Relaxed structures: P42/nmc ZrO2(100) on Ia-3 In2O3(110)

4 cells of ZrO2(100) on 1 of In2O3(110), with [021] along [1-1-1]; the film is strained by −0.2% and −2.4% in the plane and +0.7% along its normal. The learned potential PET-MAD placed the film on the substrate, for up to three pairs of terminations. DFT then relaxed up to 6 Å on each side of the interface, with the rest of the substrate held and the rest of the film rigid, and the same atoms of each slab alone.

The interface (48 In, 160 O and 44 Zr atoms), relaxed in r2SCAN+rVV10:
252
Lattice="8.7904 0 0 -2.9301 8.2877 0 0 0 53.76" pbc="T T F"
O 0.902 1.306 6.937
O 0.32 7.02 6.929
O 5.418 1.057 7.037
O 3.664 4.838 7.107
In 7.545 1.299 7.237
In 4.798 3.086 7.153
O 6.845 3.385 7.183
In 1.691 5.518 7.203
O 5 7.516 7.227
In -1.684 7.495 7.375
O 0.865 4.147 8.518
In 4.213 0.156 8.553
O 3.604 2.319 8.674
O 6.551 5.867 8.805
In 4.423 6.233 8.793
In 1.469 2.082 8.851
O 2.29 6.598 8.949
In -1.246 4.022 9.101
O 2.134 0.012 9.204
O -0.659 1.901 9.235
In 1.678 5.042 10.438
O 5.002 0.757 10.493
O 3.889 4.952 10.513
O 5.015 7.529 10.498
In 4.196 2.835 10.701
In -1.663 6.976 10.663
O 1.969 2.919 10.828
O 6.278 3.258 10.765
O -0.416 5.165 10.814
In 7.112 1.171 10.924
O -0.69 8.175 12.127
O 1.973 6.181 12.191
In 4.199 6.355 12.21
O -0.429 2.224 12.387
In 4.395 0 12.451
In -1.465 4.144 12.451
O 6.29 6.064 12.514
In 1.661 1.933 12.691
O 3.887 2.107 12.71
O 6.55 0.113 12.774
In -1.269 7.113 14.004
O 6.29 3.129 14.082
O -0.429 5.049 14.145
O 3.887 5.387 14.085
In 7.522 1.314 14.245
In 1.661 5.458 14.245
O 1.973 3.35 14.345
O 0.853 0.757 14.409
O 0.853 7.533 14.405
In 4.199 3.247 14.486
O 3.783 8.286 15.716
In 7.129 4.283 15.799
O -2.24 6.439 15.78
O 3.62 1.735 15.976
In 1.465 2.072 16.039
In 4.395 6.216 16.039
O -0.69 2.408 16.103
O 2.24 5.992 16.299
In 1.661 8.149 16.28
O 5.007 4.146 16.363
In 7.522 0.897 17.593
O 0.957 0.794 17.734
O 2.077 3.387 17.67
O -0.853 4.899 17.674
In 4.199 2.83 17.834
In -1.662 6.974 17.834
O 0.429 7.383 17.933
O 5.431 1.015 17.997
O 4.903 7.044 17.994
In 1.269 5.319 18.074
O 5.17 4.031 19.305
O 7.833 2.037 19.369
In 1.269 2.211 19.387
In 4.395 0 19.628
In -1.465 4.144 19.628
O 2.501 6.368 19.564
O 3.36 1.92 19.692
In 4.592 6.077 19.869
O -1.973 6.25 19.888
O 0.69 4.257 19.951
In 4.592 2.969 21.182
O 5.431 0.905 21.323
O 0.957 1.243 21.263
O 0.429 7.272 21.259
In 7.522 1.314 21.422
In 1.661 5.458 21.422
O 4.903 7.494 21.522
O 6.713 3.389 21.582
O 3.783 4.901 21.586
In -1.661 7.391 21.663
O 3.602 2.3 22.93
O 0.859 4.154 22.885
In 4.186 0.135 22.969
O 6.556 5.871 23.142
In 1.457 2.084 23.193
In 4.398 6.213 23.232
O 2.245 6.553 23.288
In -1.247 4.007 23.434
O 2.067 0.007 23.539
O 8.1 1.844 23.459
O 4.927 0.754 24.844
In 1.686 5.076 24.802
O 5.027 7.505 24.857
In 4.187 2.848 24.95
O 3.877 4.962 24.959
In -1.656 6.96 24.983
O 1.931 2.917 25.127
O 6.294 3.227 25.065
In 7.079 1.142 25.178
O -0.398 5.152 25.151
O -0.755 8.159 26.539
In -1.396 4.076 26.743
O 1.932 6.13 26.694
In 4.218 6.365 26.675
O -0.503 2.092 26.785
O 6.35 5.989 26.81
In 4.353 0.026 26.894
O 6.476 0.131 26.959
In 1.601 1.933 26.961
O 3.852 2.195 26.969
O 6.432 3.191 28.417
O 3.759 5.099 28.414
Zr -1.53 7.131 28.387
O -0.524 5.056 28.461
O 1.943 3.257 28.58
O 5.08 7.298 28.633
Zr 7.346 1.073 28.684
Zr 4.419 3.156 28.737
Zr 1.583 5.353 28.733
O 0.585 7.344 28.746
O 0.905 0.847 28.775
O 5.203 1.074 28.926
O -0.632 2.354 30.269
O 2.435 6.428 30.307
O -1.909 6.456 30.317
Zr -1.359 4.282 30.401
Zr 4.551 6.348 30.411
Zr 4.429 0.064 30.498
Zr 1.487 2.155 30.451
O 3.678 2.464 30.452
O 0.869 4.429 30.537
O 5.33 4.395 30.471
O 6.864 0.177 30.559
O 2.45 0.361 30.817
O 0.589 0.996 32.25
O 6.552 3.034 32.248
Zr -1.387 7.349 32.243
O 5.035 1.004 32.271
Zr 7.354 1.147 32.298
O 2.121 3.022 32.31
Zr 4.446 3.218 32.284
O -0.865 5.123 32.258
O 3.594 5.119 32.263
Zr 1.54 5.228 32.316
O 0.738 7.107 32.299
O 5.179 7.067 32.254
Zr 4.455 0.09 34.083
O 2.382 0.266 34.083
O 6.782 0.27 34.083
Zr 1.524 2.162 34.083
O -0.549 2.338 34.083
O 3.851 2.342 34.083
Zr -1.406 4.234 34.083
O 0.921 4.414 34.083
O 5.312 4.41 34.083
Zr 4.455 6.306 34.083
O -2.009 6.486 34.083
O 2.382 6.482 34.083
O 0.669 0.946 35.892
O 5.063 0.939 35.892
Zr 7.385 1.121 35.893
O 2.133 3.011 35.892
O 6.53 3.018 35.892
Zr 4.455 3.193 35.893
O -0.798 5.083 35.892
O 3.599 5.09 35.892
Zr 1.525 5.265 35.893
O 0.669 7.162 35.892
O 5.063 7.155 35.892
Zr -1.405 7.337 35.893
Zr 4.455 0.09 37.702
O 2.382 0.266 37.702
O 6.782 0.27 37.702
Zr 1.524 2.162 37.702
O -0.549 2.338 37.702
O 3.851 2.342 37.702
Zr -1.406 4.234 37.702
O 0.921 4.414 37.702
O 5.312 4.41 37.702
Zr 4.455 6.306 37.702
O -2.009 6.486 37.702
O 2.382 6.482 37.702
O 0.669 0.946 39.511
O 5.063 0.939 39.511
Zr 7.385 1.121 39.512
O 2.133 3.011 39.511
O 6.53 3.018 39.511
Zr 4.455 3.193 39.512
O -0.798 5.083 39.511
O 3.599 5.09 39.511
Zr 1.525 5.265 39.512
O 0.669 7.162 39.511
O 5.063 7.155 39.511
Zr -1.405 7.337 39.512
Zr 4.455 0.09 41.321
O 2.382 0.266 41.321
O 6.782 0.27 41.321
Zr 1.524 2.162 41.321
O -0.549 2.338 41.321
O 3.851 2.342 41.321
Zr -1.406 4.234 41.321
O 0.921 4.414 41.321
O 5.312 4.41 41.321
Zr 4.455 6.306 41.321
O -2.009 6.486 41.321
O 2.382 6.482 41.321
O 0.641 0.911 43.042
Zr 7.407 1.156 43.031
O 6.501 2.983 43.042
Zr 4.476 3.228 43.031
O 3.571 5.055 43.042
Zr 1.546 5.3 43.031
O 0.641 7.127 43.042
Zr -1.384 7.372 43.031
O 5.039 0.912 43.165
O 2.109 2.984 43.165
O -0.821 5.056 43.165
O 5.039 7.128 43.165
O 6.876 0.404 44.949
O 3.946 2.476 44.949
O 1.016 4.548 44.949
O -1.914 6.62 44.949
O 2.492 0.418 44.971
O -0.438 2.49 44.971
O 5.422 4.562 44.971
O 2.492 6.634 44.971
Zr 4.638 0.346 45.199
Zr 1.708 2.418 45.199
Zr -1.222 4.49 45.199
Zr 4.638 6.562 45.199
Zr 7.589 1.413 46.529
Zr 4.659 3.485 46.529
Zr 1.728 5.557 46.529
Zr -1.202 7.629 46.529
O 0.913 1.292 46.846
O 5.37 1.382 46.793
O 6.773 3.364 46.846
O 2.44 3.454 46.793
O 3.843 5.436 46.846
O -0.49 5.526 46.793
O 0.913 7.508 46.846
O 5.37 7.598 46.793

The strained slab of P42/nmc ZrO2(100) alone (88 O and 44 Zr atoms), relaxed in r2SCAN+rVV10:
132
Lattice="8.7904 0 0 -2.9301 8.2877 0 0 0 32" pbc="T T F"
O 0.921 1.311 6.869
O 5.376 1.395 6.92
O 6.781 3.382 6.868
O 2.446 3.467 6.919
O -0.484 5.539 6.918
O 3.852 5.455 6.869
O 0.921 7.527 6.869
O 5.377 7.611 6.919
Zr 7.59 1.418 7.175
Zr 4.66 3.49 7.175
Zr 1.73 5.562 7.174
Zr -1.2 7.634 7.174
Zr 4.637 0.35 8.51
Zr 1.707 2.422 8.509
Zr -1.223 4.494 8.508
Zr 4.637 6.566 8.509
O 2.484 0.414 8.742
O 6.869 0.398 8.748
O -0.446 2.486 8.742
O 3.938 2.47 8.748
O 1.008 4.542 8.748
O 5.415 4.558 8.742
O -1.921 6.614 8.748
O 2.485 6.63 8.742
O 5.047 0.928 10.539
O 2.116 3 10.538
O -0.814 5.072 10.538
O 5.047 7.143 10.539
O 0.649 0.928 10.655
Zr 7.41 1.165 10.662
O 6.51 3 10.655
Zr 4.479 3.237 10.662
O 3.579 5.072 10.655
Zr 1.549 5.309 10.662
O 0.65 7.144 10.654
Zr -1.381 7.381 10.662
Zr 4.457 0.097 12.382
O 2.384 0.274 12.382
O 6.784 0.278 12.382
Zr 1.527 2.169 12.382
O -0.546 2.346 12.382
O 3.854 2.35 12.382
Zr -1.403 4.241 12.382
O 0.924 4.421 12.382
O 5.314 4.418 12.382
Zr 4.457 6.313 12.382
O -2.006 6.494 12.382
O 2.384 6.489 12.382
O 5.065 0.947 14.192
O 0.672 0.953 14.192
Zr 7.388 1.129 14.192
O 2.135 3.018 14.192
O 6.532 3.025 14.192
Zr 4.458 3.201 14.192
O -0.795 5.09 14.192
O 3.602 5.097 14.192
Zr 1.527 5.273 14.192
O 0.672 7.169 14.192
O 5.065 7.162 14.192
Zr -1.403 7.345 14.192
Zr 4.457 0.097 16.001
O 2.384 0.274 16.001
O 6.784 0.278 16.001
Zr 1.527 2.169 16.001
O -0.546 2.346 16.001
O 3.854 2.35 16.001
Zr -1.403 4.241 16.001
O 0.924 4.421 16.001
O 5.314 4.418 16.001
Zr 4.457 6.313 16.001
O -2.006 6.494 16.001
O 2.384 6.489 16.001
O 5.065 0.947 17.811
O 0.672 0.953 17.811
Zr 7.388 1.129 17.811
O 2.135 3.018 17.811
O 6.532 3.025 17.811
Zr 4.458 3.201 17.811
O -0.795 5.09 17.811
O 3.602 5.097 17.811
Zr 1.527 5.273 17.811
O 0.672 7.169 17.811
O 5.065 7.162 17.811
Zr -1.403 7.345 17.811
Zr 4.457 0.097 19.62
O 2.384 0.274 19.62
O 6.784 0.278 19.621
Zr 1.527 2.169 19.62
O -0.546 2.346 19.62
O 3.854 2.35 19.621
Zr -1.403 4.241 19.62
O 0.924 4.421 19.621
O 5.314 4.418 19.62
Zr 4.457 6.313 19.62
O -2.006 6.494 19.621
O 2.384 6.489 19.62
O 0.643 0.918 21.342
Zr 7.409 1.164 21.331
O 6.504 2.99 21.342
Zr 4.479 3.236 21.331
O 3.574 5.062 21.342
Zr 1.549 5.308 21.331
O 0.643 7.134 21.342
Zr -1.381 7.38 21.331
O 5.041 0.919 21.464
O 2.111 2.991 21.464
O -0.819 5.063 21.464
O 5.041 7.135 21.464
O 6.879 0.411 23.248
O 3.949 2.483 23.248
O 1.019 4.555 23.248
O -1.912 6.627 23.248
O 2.494 0.426 23.271
O -0.436 2.498 23.271
O 5.425 4.569 23.271
O 2.494 6.641 23.271
Zr 4.641 0.353 23.498
Zr 1.71 2.425 23.498
Zr -1.22 4.497 23.498
Zr 4.641 6.569 23.498
Zr 7.591 1.42 24.828
Zr 4.661 3.492 24.828
Zr 1.731 5.564 24.828
Zr -1.199 7.636 24.828
O 0.916 1.3 25.146
O 5.373 1.39 25.093
O 6.776 3.372 25.146
O 2.443 3.462 25.093
O 3.846 5.444 25.146
O -0.487 5.533 25.093
O 0.916 7.516 25.146
O 5.373 7.605 25.093

The interface (48 In, 160 O and 44 Zr atoms), relaxed in r2SCAN+rVV10:
252
Lattice="8.7904 0 0 -2.9301 8.2877 0 0 0 53.76" pbc="T T F"
O 7.971 2.082 6.91
O 5.238 4.043 6.852
O 3.271 1.745 7.082
O 2.665 6.654 7.081
In 1.256 2.319 7.15
In -1.455 4.167 7.272
In 1.458 8.286 7.264
O 0.714 4.318 7.364
In 4.649 6.015 7.441
O -2.014 6.248 7.384
In 4.574 2.972 8.593
O 5.415 0.959 8.837
O 0.418 7.234 8.778
O 0.979 1.196 8.874
In 7.533 1.316 8.928
In 1.666 5.467 8.854
O 3.728 4.884 9.083
O 4.901 7.501 9.077
O 6.699 3.355 9.159
In -1.678 7.342 9.174
O 3.621 2.295 10.433
O 0.862 4.142 10.373
In 4.191 0.141 10.51
O 6.532 5.861 10.677
In 4.378 6.213 10.737
In 1.471 2.06 10.771
O 2.234 6.554 10.773
O 8.112 1.843 11.005
In -1.255 3.996 10.986
O -0.832 8.263 11.058
In 1.661 5.041 12.278
O 5.007 0.755 12.359
O 3.887 4.938 12.419
O 5.007 7.531 12.355
In 4.199 2.83 12.519
In -1.662 6.974 12.519
O 6.29 3.239 12.619
O 1.973 2.9 12.679
O -0.429 5.159 12.682
In 7.129 1.175 12.76
O -0.69 8.175 13.99
O 1.973 6.181 14.054
In 4.199 6.355 14.073
O -0.429 2.224 14.249
In 4.395 0 14.313
In -1.465 4.144 14.313
O 6.29 6.064 14.377
O 6.55 0.113 14.637
In 1.661 1.933 14.554
O 3.887 2.107 14.573
O 6.29 3.129 15.944
O 3.887 5.387 15.948
In -1.269 7.113 15.867
O -0.429 5.049 16.008
In 7.522 1.314 16.108
In 1.661 5.458 16.108
O 1.973 3.35 16.207
O 0.853 0.757 16.271
In 4.199 3.247 16.348
O 0.853 7.533 16.267
O -2.24 6.439 17.642
O 3.783 8.286 17.579
In 7.129 4.283 17.661
O 3.62 1.735 17.838
In 1.465 2.072 17.902
In 4.395 6.216 17.902
O -0.69 2.408 17.966
In 1.661 8.149 18.143
O 5.007 4.146 18.225
O 2.24 5.992 18.162
In 7.522 0.897 19.456
O 2.077 3.387 19.533
O -0.853 4.899 19.537
O 0.957 0.794 19.596
In 4.199 2.83 19.696
In -1.662 6.974 19.696
O 0.429 7.383 19.796
O 5.431 1.015 19.86
In 1.269 5.319 19.937
O 4.903 7.044 19.856
O 7.833 2.037 21.231
In 1.269 2.211 21.25
O 5.17 4.031 21.167
O 2.501 6.368 21.427
In 4.395 0 21.491
In -1.465 4.144 21.491
O 3.36 1.92 21.554
In 4.592 6.077 21.731
O 0.69 4.257 21.814
O -1.973 6.25 21.75
In 4.601 2.972 23.025
O 0.965 1.223 23.095
O 0.427 7.279 23.123
O 5.432 0.902 23.18
In 7.519 1.297 23.255
In 1.662 5.468 23.3
O 6.717 3.382 23.425
O 4.889 7.485 23.392
O 3.782 4.9 23.458
In -1.67 7.381 23.513
In 4.215 0.134 24.841
O 3.655 2.287 24.794
O 0.848 4.159 24.768
In 1.479 2.1 24.996
O 6.53 5.901 24.995
In 4.369 6.205 25.108
O 2.218 6.547 25.169
O 8.117 1.801 25.276
In -1.258 4.026 25.266
O 2.093 0.035 25.372
O 4.943 0.732 26.782
In 4.246 2.897 26.796
In 1.613 5.038 26.765
O 3.822 4.962 26.826
In -1.614 7.082 26.823
O 4.989 7.416 26.805
O 1.949 2.82 26.931
O 6.358 3.216 26.884
In 7.095 1.091 26.979
O -0.508 5.2 26.992
O 2.272 0.118 28.434
O 2.138 6.391 28.398
O -0.57 2.102 28.501
O 3.795 2.21 28.749
Zr -1.447 4.134 28.703
Zr 4.35 6.189 28.679
O -2.211 6.339 28.661
Zr 4.389 0.064 28.821
O 6.575 0.088 28.87
Zr 1.531 2.13 28.858
O 0.812 4.153 28.924
O 5.279 4.357 29.018
O 3.444 5.159 30.435
O 0.665 0.918 30.491
Zr 7.364 1.015 30.524
O 6.626 2.913 30.5
Zr 4.441 3.167 30.521
O -0.923 5.117 30.522
Zr 1.412 5.23 30.506
O 5.069 7.083 30.532
Zr -1.531 7.207 30.463
O 0.624 7.165 30.454
O 4.972 0.97 30.592
O 2.229 2.931 30.618
O 2.337 0.206 32.345
O 6.761 0.21 32.334
Zr -1.431 4.18 32.338
O 0.847 4.385 32.316
O 5.263 4.369 32.254
Zr 4.402 6.279 32.342
Zr 4.395 0.066 32.381
Zr 1.512 2.097 32.384
O -0.559 2.285 32.391
O 3.835 2.289 32.413
O -2.053 6.451 32.353
O 2.327 6.455 32.379
O 0.63 0.907 34.156
O 5.023 0.901 34.156
Zr 7.348 1.084 34.156
O 2.093 2.973 34.156
O 6.491 2.979 34.156
Zr 4.418 3.156 34.156
O -0.837 5.045 34.156
O 3.561 5.051 34.156
Zr 1.488 5.228 34.156
O 0.63 7.123 34.156
O 5.023 7.117 34.156
Zr -1.442 7.3 34.156
Zr 4.422 0.049 35.967
O 2.349 0.223 35.966
O 6.75 0.227 35.966
Zr 1.492 2.121 35.967
O -0.581 2.295 35.966
O 3.82 2.299 35.966
Zr -1.438 4.192 35.967
O 0.89 4.371 35.966
O 5.279 4.367 35.966
Zr 4.422 6.264 35.967
O -2.04 6.443 35.966
O 2.349 6.439 35.966
O 0.63 0.907 37.775
O 5.023 0.901 37.775
Zr 7.348 1.084 37.775
O 2.093 2.973 37.775
O 6.491 2.979 37.775
Zr 4.418 3.156 37.775
O -0.837 5.045 37.775
O 3.561 5.051 37.775
Zr 1.488 5.228 37.775
O 0.63 7.123 37.775
O 5.023 7.117 37.775
Zr -1.442 7.3 37.775
Zr 4.422 0.049 39.586
O 2.349 0.223 39.585
O 6.75 0.227 39.585
Zr 1.492 2.121 39.586
O -0.581 2.295 39.585
O 3.82 2.299 39.585
Zr -1.438 4.192 39.586
O 0.89 4.371 39.585
O 5.279 4.367 39.585
Zr 4.422 6.264 39.586
O -2.04 6.443 39.585
O 2.349 6.439 39.585
O 0.63 0.907 41.395
O 5.023 0.901 41.395
Zr 7.348 1.084 41.395
O 2.093 2.973 41.395
O 6.491 2.979 41.395
Zr 4.418 3.156 41.395
O -0.837 5.045 41.395
O 3.561 5.051 41.395
Zr 1.488 5.228 41.395
O 0.63 7.123 41.395
O 5.023 7.117 41.395
Zr -1.442 7.3 41.395
Zr 4.396 0.017 43.105
O 2.373 0.262 43.116
Zr 1.466 2.089 43.105
O -0.558 2.334 43.116
Zr -1.464 4.161 43.105
O 5.303 4.405 43.116
Zr 4.396 6.233 43.105
O 2.373 6.477 43.116
O 6.768 0.259 43.238
O 3.838 2.331 43.238
O 0.908 4.402 43.238
O -2.022 6.474 43.238
O 0.524 0.753 45.045
O 4.929 0.768 45.023
O 1.999 2.84 45.023
O 6.384 2.825 45.045
O -0.931 4.912 45.023
O 3.454 4.896 45.045
O 0.524 6.968 45.045
O 4.929 6.983 45.023
Zr 7.168 0.825 45.272
Zr 4.238 2.897 45.272
Zr 1.307 4.969 45.272
Zr -1.623 7.041 45.272
Zr 1.285 1.832 46.603
Zr 7.145 3.904 46.603
Zr 4.215 5.975 46.603
Zr 1.285 8.047 46.603
O 3.505 1.861 46.867
O 7.964 1.95 46.92
O 0.575 3.933 46.867
O 5.034 4.022 46.92
O 6.435 6.005 46.867
O 2.104 6.094 46.92
O 3.505 8.077 46.867
O -0.826 8.166 46.92
